Relaxed structures: amorphous In65Ge22Zn13 oxide

A learned potential made each cell by melting and quenching, and DFT then relaxed it at 0 K.

A cell of the glass, with its volume free (Ge9In26O62Zn5), relaxed in r2SCAN+rVV10:
102
Lattice="11.031 0 0 0 11.031 0 0 0 11.031" pbc="T T T"
O 0.962 2.318 0.34
Ge 9.333 0.864 0.375
O 3.672 8.657 0.37
In 1.563 4.457 0.74
O 5.983 1.885 0.812
Ge 2.296 7.706 0.802
Ge 6.22 0.152 0.958
O 6.308 7.736 1.006
In 10.65 8.956 0.965
Ge 8.046 7.548 1.152
In 8.834 4.214 1.268
O 5.397 4.482 1.303
O 7.959 11.007 1.261
O 2.634 6.173 1.506
In 3.287 10.317 1.696
O 10.782 4.22 1.949
O 10.006 1.142 2.048
O 1.566 8.877 1.988
O 8.46 6.125 2.097
Ge 5.891 2.97 2.215
O 8.971 8.76 2.263
O 5.301 10.46 2.259
O 2.343 3.462 2.404
In 0.81 2.017 2.507
In 5.301 6.567 2.498
O 7.547 3.344 2.707
O 2.281 0.53 2.964
O 3.988 8.103 3.204
O 4.87 2.313 3.427
O 0.062 6.865 3.354
In 8.907 10.996 3.384
In 8.968 7.219 3.823
In 2.032 7.454 3.767
O 4.961 5.207 3.946
O 6.8 7.337 3.91
In 0.107 4.845 4.012
In 3.468 3.818 4.065
In 5.633 9.086 4.311
O 10.713 10.672 4.397
O 0.447 2.828 4.452
O 7.343 10.261 4.481
O 2.143 5.429 4.582
In 3.232 0.687 4.743
Zn 8.038 3.483 4.658
O 8.697 1.663 4.879
O 9.139 5.253 4.876
O 4.298 10.196 5.486
O 1.836 8.458 5.558
O 9.637 7.841 5.67
In 10.633 1.45 5.756
O 3.573 2.486 5.777
O 6.646 3.871 5.838
In 5.882 5.76 5.759
In 0.009 9.384 6.027
O 5.238 7.705 6.143
In 7.72 0.311 6.254
O 1.646 0.795 6.304
Zn 2.1 5.454 6.454
Ge 9.52 6.245 6.513
O 0.026 5.27 6.587
In 3.476 8.661 6.827
O 9.721 10.818 6.93
O 7.745 6.344 7.009
O 4.438 4.848 7.194
Zn 6.883 8.129 7.172
Ge 2.525 1.963 7.332
In 5.448 2.982 7.273
O 6.809 9.962 7.411
O 7.027 1.689 7.613
O 1.983 3.663 7.574
O 2.555 6.78 7.816
O 10.269 2.179 7.867
O 4.075 1.562 8.138
O 9.974 7.063 8.131
O 0.772 9.43 8.058
In 0.041 4.041 8.391
In 10.799 0.146 8.748
In 0.84 7.459 8.747
O 4.056 9.205 8.696
O 9.118 4.504 8.83
O 1.635 1.349 8.91
In 3.259 5.014 8.929
In 8.25 2.605 8.957
O 7.042 8.021 9.195
Zn 7.472 10.108 9.171
Zn 4.334 11.011 9.229
In 8.37 6.407 9.264
O 6.174 3.532 9.368
O 8.728 0.459 9.658
O 1.179 5.251 9.77
O 4.765 5.998 10.101
In 5.216 8.156 10.105
O 3.214 3.461 10.413
O 5.911 10.416 10.425
Ge 2.386 1.889 10.451
Ge 5.886 4.705 10.608
O 0.93 7.837 10.758
O 7.509 5.368 10.908
O 9.17 7.77 10.864
O 3.335 0.507 10.962
O 8.964 2.577 10.994
O 10.727 10.757 10.958

A cell of the glass, with its volume free (Ge9In26O62Zn5), relaxed in r2SCAN+rVV10:
102
Lattice="11.1441 0 0 0 11.1441 0 0 0 11.1441" pbc="T T T"
O 1.002 1.773 0.242
O 0.923 10.204 0.163
In 2.618 0.311 0.402
In 5.284 2.675 0.385
O 8.836 7.689 0.483
In 1.545 3.758 0.577
O 9.251 2.59 0.713
Ge 9.451 4.279 0.756
Ge 7.558 8.781 0.766
O 11.047 5.046 0.904
O 3.237 7.176 0.907
O 6.881 1.394 1.227
O 6.048 7.968 1.332
In 10.546 1.049 1.524
O 3.68 1.752 1.46
O 0.711 7.76 1.69
In 10.031 6.861 1.89
O 5.946 3.943 1.972
In 4.278 9.027 2.002
O 2.695 4.522 2.097
O 8.045 9.923 2.082
O 8.909 5.052 2.313
Ge 6.978 0.189 2.448
O 2.638 10.379 2.473
In 2.172 6.468 2.752
O 5.374 10.739 2.789
O 0.013 2.52 2.893
Zn 0.995 9.387 2.968
O 10.811 10.812 3.337
In 3.741 0.778 3.535
Zn 1.844 3.425 3.453
O 4.037 7.617 3.574
O 8.067 0.702 3.727
Ge 5.999 3.736 3.659
O 9.334 7.77 3.73
In 9.906 3.95 3.833
O 0.762 5.024 3.914
In 8.963 9.872 4.132
O 1.435 7.895 4.153
O 4.812 2.569 4.291
Zn 0.386 1.174 4.436
In 5.9 7.275 4.434
O 7.642 3.408 4.505
O 6.969 9.11 4.534
O 2.217 1.908 4.592
O 5.722 5.174 4.672
O 3.873 10.462 5.233
Ge 9.112 7.05 5.338
O 9.603 5.375 5.369
O 10.341 2.429 5.458
In 2.948 8.382 5.463
In 8.209 1.614 5.656
Zn 0.627 5.681 5.665
Zn 3.705 2.922 5.841
O 7.443 6.75 5.888
In 5.85 10.103 6.003
O 9.192 10.885 6.022
O 6.355 0.994 6.242
In 7.308 4.638 6.32
O 4.93 7.92 6.265
O 9.865 8.128 6.422
O 1.626 9.677 6.593
O 1.663 6.899 6.702
Ge 10.401 3.108 7.171
O 8.625 3.193 7.219
O 3.661 1.722 7.337
O 2.983 4.187 7.29
O 0.207 4.559 7.255
In 3.008 10.951 7.277
O 5.64 3.702 7.393
O 7.385 9.243 7.467
In 0.371 8.422 7.602
Ge 8.748 10.316 7.667
In 6.346 7.464 7.786
O 4.883 10.376 7.909
In 5.791 1.583 8.151
O 0.074 1.907 8.174
O 7.291 5.619 8.26
O 8.108 0.61 8.445
In 1.789 5.724 8.445
Ge 4.369 4.356 8.461
O 10.255 9.88 8.494
In 2.143 2.476 8.705
O 3.965 5.983 8.997
O 2.147 0.411 9.224
O 1.1 7.502 9.336
In 0.059 0.212 9.696
O 7.116 2.856 9.669
O 4.046 3.142 9.721
O 1.489 4.159 9.738
Ge 7.343 4.589 9.704
O 5.781 7.94 9.661
In 5.336 9.975 9.86
O 5.537 0.92 10.104
In 7.879 1.015 10.527
O 8.832 5.062 10.465
O 5.894 4.881 10.667
O 7.224 10.005 10.723
In 4.916 6.639 10.971
O 9.662 0.151 11.059
In 1.741 8.354 11.069
O 3.723 9.663 11.141

A cell of the glass, with its volume free (Ge8In26O61Zn6), relaxed in r2SCAN+rVV10:
101
Lattice="10.8069 0 0 0 10.8069 0 0 0 10.8069" pbc="T T T"
Zn 4.636 3.369 0.142
In 7.843 4.403 0.166
O 3.505 7.659 0.272
In 2.155 1.135 0.364
Ge 7.243 8.15 0.529
O 3.456 10.289 0.638
O 0.215 10.707 0.815
Zn 10.477 3.518 0.889
O 8.575 9.296 1.04
O 9.587 5.266 1.066
O 6.94 6.433 1.205
O 0.294 7.698 1.183
In 5.357 0.427 1.304
In 8.892 0.722 1.323
In 2.177 6.503 1.328
O 6.174 4.034 1.375
O 3.968 2.093 1.519
O 1.116 2.521 1.498
O 8.715 2.798 1.587
O 6.15 9.163 1.637
O 3.886 5.11 1.668
Ge 5.564 5.656 2.195
In 4.067 8.79 2.216
In 2.584 3.592 2.438
O 7.041 0.881 2.51
In 0.422 9.327 2.633
Zn 10.241 6.1 2.672
O 1.35 5.321 2.899
O 2.246 8.078 2.944
In 6.953 2.926 2.982
O 4.994 7.124 3.056
O 9.555 10.616 3.212
O 4.634 10.483 3.284
In 7.424 9.887 3.481
O 6.071 4.967 3.83
O 1.564 0.002 3.906
O 10.527 7.589 4.006
O 7.814 7.928 4.053
Zn 10.608 1.007 4.333
O 9.204 5.413 4.317
O 5.395 2.379 4.365
O 2.877 3.05 4.406
In 3.606 0.973 4.478
In 1.822 6.693 4.514
O 8.112 2.726 4.669
O 10.754 2.908 4.763
In 6.082 6.919 4.887
Ge 9.071 7.167 5.126
Ge 9.325 3.875 5.172
In 4.58 4.09 5.355
O 3.718 6.018 5.434
O 7.306 10.59 5.432
Zn 1.504 9.988 5.7
In 6.669 1.74 5.94
O 0.796 5.461 5.919
O 4.878 8.289 5.874
In 1.536 3.466 6.006
O 10.511 0.071 6.106
O 2.089 8.183 6.132
O 7.716 6.491 6.193
O 4.705 0.722 6.338
O 2.071 1.112 6.471
O 9.757 8.052 6.563
O 5.984 3.663 6.868
O 8.947 3.797 6.884
Ge 3.799 7.204 6.925
In 8.777 10.122 6.921
O 3.295 3.567 7.17
In 5.443 9.787 7.249
In 0.678 7.095 7.379
O 5.375 6.274 7.629
O 7.635 1.248 7.742
O 7.269 9.128 7.798
In 0.463 0.908 7.925
In 3.544 1.535 7.997
O 0.61 3.074 7.999
O 2.597 6.36 8.037
In 7.556 7.169 8.241
O 3.98 8.549 8.249
Ge 9.898 3.981 8.32
Ge 5.865 4.574 8.378
O 10.283 5.681 8.455
O 9.739 10.679 8.794
O 5.141 0.451 8.935
In 2.533 4.493 8.999
O 7.39 5.224 9.05
O 2.039 0.231 9.154
Ge 6.676 1.324 9.19
O 0.787 8.18 9.269
O 6.177 3.008 9.539
O 4.587 4.949 9.653
Zn 4.712 6.934 9.719
O 3.068 2.616 9.805
In 2.669 9.108 9.765
O 9.398 3.342 9.855
O 6.246 8.019 9.901
O 8.771 7.582 9.994
In 10.082 9.316 10.289
In 10.516 6.432 10.387
O 1.412 5.167 10.636
O 7.147 0.721 10.743

A cell of the glass, with its volume free (Ge9In26O62Zn5), relaxed in r2SCAN+rVV10:
102
Lattice="10.9173 0 0 0 10.9173 0 0 0 10.9173" pbc="T T T"
O 9.06 0.483 0.125
O 4.452 8.569 0.109
In 8.265 9.266 0.082
In 1.45 1.849 0.28
Ge 1.466 5.376 0.41
Zn 0.892 9.072 0.442
In 5.079 10.566 0.4
O 10.038 8.344 0.492
O 3.044 6.196 0.664
In 6.144 2.808 0.955
O 1.776 3.842 1.233
O 5.022 4.559 1.266
O 0.396 6.315 1.393
Ge 3.636 7.716 1.355
O 8.747 5.478 1.624
Ge 9.591 7.024 1.629
O 7.109 10.454 1.648
In 6.582 6.044 1.737
O 7.775 7.856 1.74
Ge 8.528 0.643 1.82
O 2.212 8.651 1.915
O 4.622 2.12 2.249
O 1.869 1.131 2.256
O 7.681 2.094 2.392
O 4.68 10.226 2.487
O 10.413 2.534 2.601
In 3.421 3.934 2.583
O 4.871 7.265 2.578
O 9.661 10.693 2.773
In 8.897 3.863 2.982
O 10.151 7.648 3.203
O 6.919 4.628 3.316
Zn 1.199 7.451 3.26
In 6.721 9.003 3.316
In 2.753 10.443 3.337
Ge 0.837 1.893 3.517
In 5.667 0.961 3.624
O 2.439 5.928 3.563
O 1.866 3.158 4.24
O 4.238 4.102 4.48
O 9.762 5.123 4.516
O 2.384 8.777 4.534
O 7.22 10.72 4.495
O 0.712 0.537 4.619
In 3.877 7.099 4.639
O 7.966 7.64 4.577
In 9.384 0.244 4.763
Ge 6.015 4.255 4.787
Ge 9.612 6.941 4.836
O 3.835 0.552 4.949
O 5.965 2.421 5.049
O 5.312 8.641 4.965
In 1.45 5.099 5.259
O 0.428 7.103 5.301
Zn 3.554 2.448 5.447
O 9.026 2.207 5.452
O 5.469 5.964 5.478
In 1.085 9.097 6.144
O 9.951 9.641 6.054
O 7.166 4.268 6.158
In 6.807 7.471 6.273
In 9.321 4.208 6.428
In 4.558 10.087 6.415
O 2.873 6.155 6.478
In 7.288 2.096 6.682
O 9.021 6.59 6.66
O 0.443 4.223 6.846
O 3.375 3.235 7.222
O 5.641 0.926 7.396
In 4.665 5.123 7.36
O 2.897 9.11 7.383
O 5.99 9.006 7.523
O 0.298 7.837 7.871
O 1.011 10.735 7.861
O 6.52 6.362 7.983
In 9.945 10.321 8.037
O 8.417 3.399 8.139
O 8.383 0.719 8.19
Ge 9.63 7.203 8.269
In 2.161 7.02 8.368
In 1.485 3.472 8.468
Zn 6.746 10.602 8.467
O 8.843 8.73 8.816
In 4.476 2.013 8.851
O 5.449 3.951 8.984
O 4.026 6.398 8.956
Ge 2.227 10.099 9.07
In 7.457 4.954 9.32
In 5.6 7.803 9.311
O 3.801 10.86 9.308
O 9.326 5.964 9.401
O 1.364 5.342 9.574
In 8.975 2.186 9.758
O 0.08 2.537 9.754
O 1.99 8.496 9.831
O 2.835 2.718 9.892
O 6.525 9.575 10.047
O 5.783 1.373 10.438
Zn 4.558 5.157 10.397
O 6.354 6.294 10.62
O 1.324 10.793 10.569
O 7.819 3.514 10.867

A cell of the glass, with its volume free (Ge9In26O62Zn5), relaxed in r2SCAN+rVV10:
102
Lattice="10.9961 0 0 0 10.9961 0 0 0 10.9961" pbc="T T T"
O 8.309 2.55 0.108
O 0.871 6.879 0.149
O 6.832 4.969 0.227
O 9.763 5.232 0.291
O 4.324 10.22 0.324
Ge 3.157 3.69 0.461
O 9.977 9.242 0.519
O 2.584 1.899 0.719
Ge 0.591 8.49 0.806
O 10.49 0.69 1.13
O 1.595 4.091 1.39
Zn 6.232 3.475 1.543
O 7.815 7.84 1.495
O 6.425 1.496 1.621
O 4.366 3.976 1.729
O 4.862 6.8 1.654
In 4.244 8.807 1.826
O 2.041 8.999 1.826
In 8.679 1.502 1.948
In 0.212 5.589 1.888
Zn 6.858 6.178 1.927
In 0.953 2.04 1.955
O 10.969 7.767 2.455
O 10.184 2.764 2.674
O 7.388 4.518 2.785
O 5.963 9.551 2.779
Ge 7.648 8.9 2.869
In 3.883 5.479 3.083
O 8.455 10.439 3.116
O 1.981 6.446 3.35
Ge 1.514 8.22 3.379
In 6.038 0.546 3.491
O 2.069 1.371 3.692
O 10.534 5.158 3.838
O 3.361 8.576 3.857
O 7.769 1.797 4.008
O 4.938 2.254 4.012
O 7.716 7.756 4.209
O 2.749 4.085 4.273
Ge 3.257 2.439 4.537
In 6.66 3.592 4.543
O 5.401 5.319 4.454
In 10.263 3.105 4.689
O 0.86 9.164 4.728
In 8.853 6.094 4.969
In 8.632 0.243 5.248
O 10.565 1.091 5.237
In 1.26 5.56 5.224
In 1.48 0.138 5.443
O 6.264 10.699 5.394
O 8.606 4.053 5.563
Ge 3.485 8.301 5.603
O 3.229 1.492 6.045
O 0.838 3.698 6.048
O 10.523 6.589 6.043
O 5.053 7.73 6.033
In 6.932 8.655 6.116
O 2.402 7.062 6.183
O 8.88 9.418 6.237
O 3.169 9.847 6.344
In 5.28 5.657 6.476
O 7.375 6.556 6.604
In 10.709 8.521 6.628
O 6.18 3.574 6.669
In 4.807 0.218 6.962
O 3.474 4.77 7.148
O 8.341 1.109 7.189
O 0.613 10.379 7.262
In 8.156 3.161 7.452
Ge 0.838 3.429 7.807
O 6.149 9.673 7.827
Zn 10.269 0.729 7.92
O 10.255 2.712 7.925
In 4.606 3.357 8.292
O 0.768 7.682 8.325
O 2.315 2.69 8.417
Zn 7.459 0.064 8.542
O 5.721 1.463 8.495
In 2.628 6.13 8.503
O 0.834 4.991 8.621
In 2.008 9.33 8.553
O 5.499 5.371 8.673
In 7.31 6.352 8.693
O 3.555 10.772 8.78
O 8.452 4.561 9.004
O 3.487 7.909 9.066
O 8.951 7.501 9.159
O 9.323 10.507 9.355
In 10.59 6.353 9.543
O 0.425 1.056 9.621
In 5.052 9.19 9.568
In 2.448 1.153 9.815
O 6.306 7.604 10.128
O 4.397 2.731 10.334
O 6.853 10.441 10.337
O 3.301 5.137 10.384
O 1.145 9.74 10.512
Zn 5.055 6.034 10.625
In 8.135 8.798 10.578
Ge 10.59 10.795 10.579
In 5.52 0.976 10.781
Ge 8.409 4.233 10.775

A cell of the glass, with its volume free (Ge9In26O62Zn5), relaxed in r2SCAN+rVV10:
102
Lattice="11.0271 0 0 0 11.0271 0 0 0 11.0271" pbc="T T T"
In 8.03 0.663 0.078
O 3.595 10.06 0.213
O 0.588 8.278 0.535
O 5.985 0.211 0.713
O 4.572 5.257 0.71
O 7.634 5.349 1.255
In 1.077 6.162 1.273
In 0.257 1.263 1.39
O 7.575 2.539 1.352
In 3.391 3.56 1.417
O 9.471 0.21 1.582
O 5.451 8.114 1.589
O 10.633 3.156 2.143
In 5.894 6.199 2.093
Ge 0.553 9.043 2.07
O 2.072 2.148 2.405
In 5.834 1.422 2.458
In 8.739 3.97 2.494
O 1.971 4.692 2.452
O 10.353 5.834 2.491
O 1.097 10.617 2.471
O 5.059 3.32 2.565
O 9.996 8.629 2.835
O 1.532 7.806 2.941
In 5.125 9.36 3.217
O 4.277 0.174 3.279
Ge 0.942 3.366 3.362
In 8.724 10.344 3.376
O 7.409 0.865 3.657
Ge 10.084 7.028 3.734
O 7.082 9.042 3.731
In 2.301 0.538 3.971
O 5.632 5.784 4.038
O 3.791 8.143 4.193
O 0.481 1.771 4.297
Zn 4.811 4.02 4.346
O 8.524 6.607 4.365
O 8.273 3.742 4.46
Ge 2.02 8.101 4.708
O 0.728 4.273 4.896
O 5.279 2.264 5.077
O 0.201 7.328 5.09
O 1.693 9.775 5.197
In 7.399 2.004 5.35
O 9.264 9.73 5.375
In 4.666 6.83 5.622
In 7.767 8.252 5.569
O 2.786 1.347 5.858
O 3.846 4.719 5.894
In 8.152 5.089 6.079
O 2.568 7.144 6.127
In 10.984 2.52 6.181
Ge 4.535 1.27 6.352
O 5.858 8.528 6.406
O 9.082 1.527 6.487
In 1.891 5.176 6.504
O 6.359 0.583 6.723
O 4.217 10.511 6.726
O 6.145 5.947 6.833
Zn 10.432 7.3 6.931
O 7.026 3.44 6.953
O 8.601 6.926 6.995
In 2.166 10.591 7.13
O 9.712 3.998 7.25
In 9.536 10.662 7.219
Ge 5.898 10.01 7.376
O 0.382 0.597 7.456
O 1.292 3.461 7.562
In 5.148 4.201 7.56
O 7.756 9.544 7.839
O 4.435 2.242 7.89
O 0.607 6.195 7.946
In 8.326 2.584 8.342
Zn 6.544 6.627 8.579
O 10.175 8.798 8.625
O 3.381 4.919 8.743
O 1.961 9.214 8.857
In 10.789 4.438 9.041
O 2.821 0.652 9.056
In 2.596 2.857 9.064
O 5.445 10.194 9.067
O 9.214 0.848 9.259
Zn 0.086 1.17 9.34
Ge 8.516 8.757 9.295
O 5.833 4.94 9.48
O 4.967 7.404 9.621
In 0.931 7.533 9.554
O 6.794 1.986 9.743
O 7.998 7.137 9.704
In 4.938 1.015 9.91
O 8.768 4.066 9.897
Ge 4.11 5.907 10.101
O 0.723 2.841 10.158
Ge 2.298 10.377 10.178
O 10.806 5.935 10.58
O 3.905 2.632 10.708
O 2.469 6.495 10.689
O 7.824 9.581 10.669
O 0.787 0.029 10.784
In 6.805 3.794 10.885
Zn 8.906 5.886 10.865
In 5.525 9.111 10.853
